Trigonal Pb3Ta2O8 from first principles

This crystal was derived from Ba3Ta2O8 (R-3m; itself a constructed crystal) by replacing Ba by Pb.

Method
We optimised the atoms and lattice with plane-wave HSE06 in our DFT code, keeping the symmetry. We then ran the hybrid DD-RSH-CAM+SOC (our DFT code) on the result. For comparison we relaxed it with r2SCAN (our DFT code) and the machine-learned potential MACE-MPA-0.

Computing times, on virtual CPUs of a shared Intel Xeon server
Method | k-points | One run
HSE06 (our DFT code) | 4×4×4 | 1.7 min on 2 CPUs
r2SCAN (our DFT code) | 5×5×5 | 72 s on 1 CPU
mBEEF (VASP) | 5×5×5 | not given
r2SCAN+rVV10 (our DFT code) | 5×5×5 | 77 s on 4 CPUs
DD-RSH-CAM+SOC (our DFT code) | 3×3×3 | 4.5 min on 4 CPUs
MACE-MPA-0 | n/a | under 1 s on 1 CPU
One run is the wall time to compute the 13-atom cell from scratch, at fixed geometry with those k-points, plus any analysis of its bands, orbitals and charges, which differs between methods. One run of DD-RSH-CAM+SOC (our DFT code) leaves out the run for its permittivity. Semilocal runs correct the energies, forces and stresses of HSE06 (our DFT code) for a coarse k-mesh, and a single run's time leaves them out.

A machine-learned potential finds that this structure, once disturbed, distorts and gains at least 32 meV per atom. DD-RSH-CAM is a range-separated dielectric-dependent hybrid on PBE, with full exact exchange at short range and a share 1/ε∞ at long range. Its range is here the published mean, and isn't fitted. By the cell's electronic permittivity in r2SCAN, 1/ε∞ is 21.0%.

Structure
The crystal is trigonal, R-3m (No. 166, hexagonal axes), with a = 6.070 Å, c = 20.029 Å. Its sites are O 6c (0, 0, 0.3130), 18h (0.1650, 0.3300, 0.0992); Pb 3a (0, 0, 0), 6c (0, 0, 0.1844); Ta 6c (0, 0, 0.4030). Ta has 4 O at 1.80 to 1.87 Å.

Stability
At 0 K, HSE06 finds it unstable, with imaginary vibration at the zone centre (down to 49i cm⁻¹).

Properties
Property | Method and value
Band gap (eV) | HSE06 gives 4.15, r2SCAN gives 3.48, DD-RSH-CAM+SOC gives 4.67
Formation energy (eV/atom) | HSE06 gives −1.982, r2SCAN gives −2.161, MACE-MPA-0 gives −2.148
Volume per atom (Å³) | HSE06 gives 16.39, r2SCAN gives 16.21, MACE-MPA-0 gives 16.81
Harmonic-mean electron mass (m_e) | r2SCAN gives 1.498
Harmonic-mean hole mass (m_e) | r2SCAN gives 0.98
Highest TO phonon at Γ (cm⁻¹) | HSE06 gives 903, r2SCAN gives 889, MACE-MPA-0 gives 839

In HSE06 the gap is indirect.